Relaxed surfaces of Ag2CdSnS2Se2 (P21)

Miller indices refer to the conventional cell with roughly a = 6.0 Å, b = 11.6 Å, c = 6.0 Å, beta = 90.3°. A slab's termination, or an adsorbate's site, needn't be the most stable one. Unless it was free, the lattice is the bulk crystal's, which may come from another functional.

A (001) slab (8 Ag, 4 Cd, 8 S, 8 Se and 4 Sn atoms), relaxed in r2SCAN+rVV10 with the first 22 atoms held:
32
Lattice="5.9618 0 0 0 11.5681 0 0 0 29.4037" pbc="T T F"
Ag 1.232 8.661 10.3
S 5.935 1.372 11.537
Se 3.007 10.11 11.667
Se 2.955 4.326 11.757
S 0.027 7.156 11.887
Ag 4.73 2.877 13.124
Ag 1.35 0.005 13.18
Sn 1.508 5.786 13.242
Cd 4.522 8.685 13.284
Se 3.059 1.458 14.621
S 0.054 4.412 14.625
Se 2.901 7.242 14.783
S 5.906 10.196 14.779
Cd 1.438 2.901 16.119
Sn 4.452 0.002 16.162
Ag 4.61 5.789 16.224
Ag 1.23 8.661 16.28
S 5.933 1.372 17.517
Se 3.005 10.11 17.647
Se 2.953 4.326 17.737
S 0.025 7.156 17.867
Ag 4.728 2.877 19.104
Ag 1.593 11.229 8.489
Se 3.37 1.38 8.564
S 5.691 9.797 8.651
Sn 4.643 11.36 10.154
Cd 1.966 2.356 10.513
Cd 3.993 8.141 18.891
Sn 1.316 5.576 19.25
S 0.268 4.013 20.752
Se 2.59 7.164 20.84
Ag 4.367 5.445 20.914

A (001) slab with O added as an adsorbate (8 Ag, 4 Cd, 1 O, 8 S, 8 Se and 4 Sn atoms), relaxed in r2SCAN+rVV10 with the first 26 atoms held:
33
Lattice="5.9618 0 0 0 11.5681 0 0 0 29.4037" pbc="T T F"
Ag 1.593 11.229 7.239
Se 3.37 1.38 7.314
S 5.691 9.797 7.401
Sn 4.643 11.36 8.904
Ag 1.232 8.661 9.05
Cd 1.966 2.356 9.263
S 5.935 1.372 10.287
Se 3.007 10.11 10.417
Se 2.955 4.326 10.507
S 0.027 7.156 10.637
Ag 1.35 0.005 11.93
Ag 4.73 2.877 11.874
Sn 1.508 5.786 11.992
Cd 4.522 8.685 12.034
Se 3.059 1.458 13.371
S 0.054 4.412 13.375
Se 2.901 7.242 13.533
S 5.906 10.196 13.529
Sn 4.452 0.002 14.912
Cd 1.438 2.901 14.869
Ag 4.61 5.789 14.974
Ag 1.23 8.661 15.03
S 5.933 1.372 16.267
Se 3.005 10.11 16.397
Se 2.953 4.326 16.487
S 0.025 7.156 16.617
Ag 5.069 3.283 17.519
Cd 3.829 7.974 17.533
O 2.727 5.806 17.552
Sn 1.044 6.238 18.588
S 5.941 4.374 19.597
Ag 4.165 5.96 19.874
Se 2.49 7.842 19.924

A (001) slab with O added as an adsorbate (8 Ag, 4 Cd, 1 O, 8 S, 8 Se and 4 Sn atoms), relaxed in r2SCAN+rVV10 with the first 26 atoms held:
33
Lattice="5.9618 0 0 0 11.5681 0 0 0 29.4037" pbc="T T F"
Ag 1.593 11.229 7.239
Se 3.37 1.38 7.314
S 5.691 9.797 7.401
Sn 4.643 11.36 8.904
Ag 1.232 8.661 9.05
Cd 1.966 2.356 9.263
S 5.935 1.372 10.287
Se 3.007 10.11 10.417
Se 2.955 4.326 10.507
S 0.027 7.156 10.637
Ag 1.35 0.005 11.93
Ag 4.73 2.877 11.874
Sn 1.508 5.786 11.992
Cd 4.522 8.685 12.034
Se 3.059 1.458 13.371
S 0.054 4.412 13.375
Se 2.901 7.242 13.533
S 5.906 10.196 13.529
Sn 4.452 0.002 14.912
Cd 1.438 2.901 14.869
Ag 4.61 5.789 14.974
Ag 1.23 8.661 15.03
S 5.933 1.372 16.267
Se 3.005 10.11 16.397
Se 2.953 4.326 16.487
S 0.025 7.156 16.617
Ag 4.895 3.034 17.705
Cd 4.236 8.393 17.775
Sn 1.591 5.856 17.998
O 1.105 4.709 19.57
Se 2.643 7.559 19.619
S 5.666 3.841 19.866
Ag 4.091 5.57 19.917

A (001) slab with O added as an adsorbate (8 Ag, 4 Cd, 1 O, 8 S, 8 Se and 4 Sn atoms), relaxed in r2SCAN+rVV10 with the first 26 atoms held:
33
Lattice="5.9618 0 0 0 11.5681 0 0 0 29.4037" pbc="T T F"
Ag 1.593 11.229 7.239
Se 3.37 1.38 7.314
S 5.691 9.797 7.401
Sn 4.643 11.36 8.904
Ag 1.232 8.661 9.05
Cd 1.966 2.356 9.263
S 5.935 1.372 10.287
Se 3.007 10.11 10.417
Se 2.955 4.326 10.507
S 0.027 7.156 10.637
Ag 1.35 0.005 11.93
Ag 4.73 2.877 11.874
Sn 1.508 5.786 11.992
Cd 4.522 8.685 12.034
Se 3.059 1.458 13.371
S 0.054 4.412 13.375
Se 2.901 7.242 13.533
S 5.906 10.196 13.529
Sn 4.452 0.002 14.912
Cd 1.438 2.901 14.869
Ag 4.61 5.789 14.974
Ag 1.23 8.661 15.03
S 5.933 1.372 16.267
Se 3.005 10.11 16.397
Se 2.953 4.326 16.487
S 0.025 7.156 16.617
Ag 4.518 2.792 17.643
Cd 4.04 8.183 17.667
Sn 1.338 5.616 18.049
O 5.8 2.836 19.498
Se 2.586 7.274 19.612
Ag 4.508 5.708 19.806
S 0.386 4.207 19.938

A (001) slab with O added as an adsorbate (8 Ag, 4 Cd, 1 O, 8 S, 8 Se and 4 Sn atoms), relaxed in r2SCAN+rVV10 with the first 26 atoms held:
33
Lattice="5.9618 0 0 0 11.5681 0 0 0 29.4037" pbc="T T F"
Ag 1.593 11.229 7.239
Se 3.37 1.38 7.314
S 5.691 9.797 7.401
Sn 4.643 11.36 8.904
Ag 1.232 8.661 9.05
Cd 1.966 2.356 9.263
S 5.935 1.372 10.287
Se 3.007 10.11 10.417
Se 2.955 4.326 10.507
S 0.027 7.156 10.637
Ag 1.35 0.005 11.93
Ag 4.73 2.877 11.874
Sn 1.508 5.786 11.992
Cd 4.522 8.685 12.034
Se 3.059 1.458 13.371
S 0.054 4.412 13.375
Se 2.901 7.242 13.533
S 5.906 10.196 13.529
Sn 4.452 0.002 14.912
Cd 1.438 2.901 14.869
Ag 4.61 5.789 14.974
Ag 1.23 8.661 15.03
S 5.933 1.372 16.267
Se 3.005 10.11 16.397
Se 2.953 4.326 16.487
S 0.025 7.156 16.617
Ag 4.927 3.156 17.622
Cd 4.412 8.561 17.814
Sn 1.405 5.656 18.03
S 0.389 4.011 19.475
O 3.322 8.397 19.605
Ag 4.379 5.276 19.766
Se 2.54 6.903 20.061

A (001) slab with O added as an adsorbate (8 Ag, 4 Cd, 1 O, 8 S, 8 Se and 4 Sn atoms), relaxed in r2SCAN+rVV10 with the first 26 atoms held:
33
Lattice="5.9618 0 0 0 11.5681 0 0 0 29.4037" pbc="T T F"
Ag 1.593 11.229 7.239
Se 3.37 1.38 7.314
S 5.691 9.797 7.401
Sn 4.643 11.36 8.904
Ag 1.232 8.661 9.05
Cd 1.966 2.356 9.263
S 5.935 1.372 10.287
Se 3.007 10.11 10.417
Se 2.955 4.326 10.507
S 0.027 7.156 10.637
Ag 1.35 0.005 11.93
Ag 4.73 2.877 11.874
Sn 1.508 5.786 11.992
Cd 4.522 8.685 12.034
Se 3.059 1.458 13.371
S 0.054 4.412 13.375
Se 2.901 7.242 13.533
S 5.906 10.196 13.529
Sn 4.452 0.002 14.912
Cd 1.438 2.901 14.869
Ag 4.61 5.789 14.974
Ag 1.23 8.661 15.03
S 5.933 1.372 16.267
Se 3.005 10.11 16.397
Se 2.953 4.326 16.487
S 0.025 7.156 16.617
Ag 4.835 3.026 17.63
Cd 4.061 8.21 17.701
Sn 1.357 5.663 18.026
S 0.04 4.099 19.518
Se 2.541 7.343 19.624
Ag 4.367 5.729 19.993
O 0.995 3.48 20.501

A (001) slab with S added as an adsorbate (8 Ag, 4 Cd, 9 S, 8 Se and 4 Sn atoms), relaxed in r2SCAN+rVV10 with the first 26 atoms held:
33
Lattice="5.9618 0 0 0 11.5681 0 0 0 29.4037" pbc="T T F"
Ag 1.593 11.229 7.239
Se 3.37 1.38 7.314
S 5.691 9.797 7.401
Sn 4.643 11.36 8.904
Ag 1.232 8.661 9.05
Cd 1.966 2.356 9.263
S 5.935 1.372 10.287
Se 3.007 10.11 10.417
Se 2.955 4.326 10.507
S 0.027 7.156 10.637
Ag 1.35 0.005 11.93
Ag 4.73 2.877 11.874
Sn 1.508 5.786 11.992
Cd 4.522 8.685 12.034
Se 3.059 1.458 13.371
S 0.054 4.412 13.375
Se 2.901 7.242 13.533
S 5.906 10.196 13.529
Sn 4.452 0.002 14.912
Cd 1.438 2.901 14.869
Ag 4.61 5.789 14.974
Ag 1.23 8.661 15.03
S 5.933 1.372 16.267
Se 3.005 10.11 16.397
Se 2.953 4.326 16.487
S 0.025 7.156 16.617
Ag 4.981 3.182 17.561
Cd 4.554 8.734 17.864
Sn 1.446 5.708 18.023
S 0.23 4.174 19.441
Se 1.902 7.43 19.955
Ag 5.052 6.134 20.067
S 4.003 8.239 20.243

A (001) slab with S added as an adsorbate (8 Ag, 4 Cd, 9 S, 8 Se and 4 Sn atoms), relaxed in r2SCAN+rVV10 with the first 26 atoms held:
33
Lattice="5.9618 0 0 0 11.5681 0 0 0 29.4037" pbc="T T F"
Ag 1.593 11.229 7.239
Se 3.37 1.38 7.314
S 5.691 9.797 7.401
Sn 4.643 11.36 8.904
Ag 1.232 8.661 9.05
Cd 1.966 2.356 9.263
S 5.935 1.372 10.287
Se 3.007 10.11 10.417
Se 2.955 4.326 10.507
S 0.027 7.156 10.637
Ag 1.35 0.005 11.93
Ag 4.73 2.877 11.874
Sn 1.508 5.786 11.992
Cd 4.522 8.685 12.034
Se 3.059 1.458 13.371
S 0.054 4.412 13.375
Se 2.901 7.242 13.533
S 5.906 10.196 13.529
Sn 4.452 0.002 14.912
Cd 1.438 2.901 14.869
Ag 4.61 5.789 14.974
Ag 1.23 8.661 15.03
S 5.933 1.372 16.267
Se 3.005 10.11 16.397
Se 2.953 4.326 16.487
S 0.025 7.156 16.617
Ag 4.885 3.096 17.651
Sn 1.398 5.635 18.013
Cd 4.477 8.23 18.283
S 3.952 10.62 18.359
S 0.317 4.039 19.454
Ag 4.407 5.439 19.703
Se 2.585 7.099 19.738

A (001) slab with S added as an adsorbate (8 Ag, 4 Cd, 9 S, 8 Se and 4 Sn atoms), relaxed in r2SCAN+rVV10 with the first 26 atoms held:
33
Lattice="5.9618 0 0 0 11.5681 0 0 0 29.4037" pbc="T T F"
Ag 1.593 11.229 7.239
Se 3.37 1.38 7.314
S 5.691 9.797 7.401
Sn 4.643 11.36 8.904
Ag 1.232 8.661 9.05
Cd 1.966 2.356 9.263
S 5.935 1.372 10.287
Se 3.007 10.11 10.417
Se 2.955 4.326 10.507
S 0.027 7.156 10.637
Ag 1.35 0.005 11.93
Ag 4.73 2.877 11.874
Sn 1.508 5.786 11.992
Cd 4.522 8.685 12.034
Se 3.059 1.458 13.371
S 0.054 4.412 13.375
Se 2.901 7.242 13.533
S 5.906 10.196 13.529
Sn 4.452 0.002 14.912
Cd 1.438 2.901 14.869
Ag 4.61 5.789 14.974
Ag 1.23 8.661 15.03
S 5.933 1.372 16.267
Se 3.005 10.11 16.397
Se 2.953 4.326 16.487
S 0.025 7.156 16.617
Ag 4.622 2.833 17.748
Cd 4.105 8.269 17.735
Sn 1.47 5.771 18.026
Se 2.955 7.05 19.643
S 5.364 3.025 20.122
Ag 3.223 4.142 20.061
S 0.743 4.615 20.122

A (001) slab with S added as an adsorbate (8 Ag, 4 Cd, 9 S, 8 Se and 4 Sn atoms), relaxed in r2SCAN+rVV10 with the first 26 atoms held:
33
Lattice="5.9618 0 0 0 11.5681 0 0 0 29.4037" pbc="T T F"
Ag 1.593 11.229 7.239
Se 3.37 1.38 7.314
S 5.691 9.797 7.401
Sn 4.643 11.36 8.904
Ag 1.232 8.661 9.05
Cd 1.966 2.356 9.263
S 5.935 1.372 10.287
Se 3.007 10.11 10.417
Se 2.955 4.326 10.507
S 0.027 7.156 10.637
Ag 1.35 0.005 11.93
Ag 4.73 2.877 11.874
Sn 1.508 5.786 11.992
Cd 4.522 8.685 12.034
Se 3.059 1.458 13.371
S 0.054 4.412 13.375
Se 2.901 7.242 13.533
S 5.906 10.196 13.529
Sn 4.452 0.002 14.912
Cd 1.438 2.901 14.869
Ag 4.61 5.789 14.974
Ag 1.23 8.661 15.03
S 5.933 1.372 16.267
Se 3.005 10.11 16.397
Se 2.953 4.326 16.487
S 0.025 7.156 16.617
Ag 4.918 3.167 17.617
Cd 4.065 8.201 17.707
Sn 1.426 5.69 18.011
S 0.563 3.841 19.386
Se 2.382 7.492 19.562
Ag 4.087 5.952 20.411
S 5.882 4.67 21.157

A (001) slab with S added as an adsorbate (8 Ag, 4 Cd, 9 S, 8 Se and 4 Sn atoms), relaxed in r2SCAN+rVV10 with the first 26 atoms held:
33
Lattice="5.9618 0 0 0 11.5681 0 0 0 29.4037" pbc="T T F"
Ag 1.593 11.229 7.239
Se 3.37 1.38 7.314
S 5.691 9.797 7.401
Sn 4.643 11.36 8.904
Ag 1.232 8.661 9.05
Cd 1.966 2.356 9.263
S 5.935 1.372 10.287
Se 3.007 10.11 10.417
Se 2.955 4.326 10.507
S 0.027 7.156 10.637
Ag 1.35 0.005 11.93
Ag 4.73 2.877 11.874
Sn 1.508 5.786 11.992
Cd 4.522 8.685 12.034
Se 3.059 1.458 13.371
S 0.054 4.412 13.375
Se 2.901 7.242 13.533
S 5.906 10.196 13.529
Sn 4.452 0.002 14.912
Cd 1.438 2.901 14.869
Ag 4.61 5.789 14.974
Ag 1.23 8.661 15.03
S 5.933 1.372 16.267
Se 3.005 10.11 16.397
Se 2.953 4.326 16.487
S 0.025 7.156 16.617
Ag 4.95 3.167 17.62
Cd 4.081 8.2 17.673
Sn 1.349 5.6 18.014
S 0.427 3.958 19.471
Se 2.251 7.618 19.456
Ag 4.801 5.422 20.363
S 3.173 6.807 21.276

A (001) slab (8 Ag, 4 Cd, 8 S, 8 Se and 4 Sn atoms), relaxed in r2SCAN+rVV10 with the first 26 atoms held:
32
Lattice="5.9618 0 0 0 11.5681 0 0 0 29.4037" pbc="T T F"
Ag 1.593 11.229 7.239
Se 3.37 1.38 7.314
S 5.691 9.797 7.401
Sn 4.643 11.36 8.904
Ag 1.232 8.661 9.05
Cd 1.966 2.356 9.263
S 5.935 1.372 10.287
Se 3.007 10.11 10.417
Se 2.955 4.326 10.507
S 0.027 7.156 10.637
Ag 1.35 0.005 11.93
Ag 4.73 2.877 11.874
Sn 1.508 5.786 11.992
Cd 4.522 8.685 12.034
Se 3.059 1.458 13.371
S 0.054 4.412 13.375
Se 2.901 7.242 13.533
S 5.906 10.196 13.529
Sn 4.452 0.002 14.912
Cd 1.438 2.901 14.869
Ag 4.61 5.789 14.974
Ag 1.23 8.661 15.03
S 5.933 1.372 16.267
Se 3.005 10.11 16.397
Se 2.953 4.326 16.487
S 0.025 7.156 16.617
Ag 4.951 3.155 17.621
Cd 4.062 8.216 17.685
Sn 1.386 5.648 18.01
S 0.312 4.094 19.496
Se 2.632 7.241 19.612
Ag 4.425 5.54 19.696
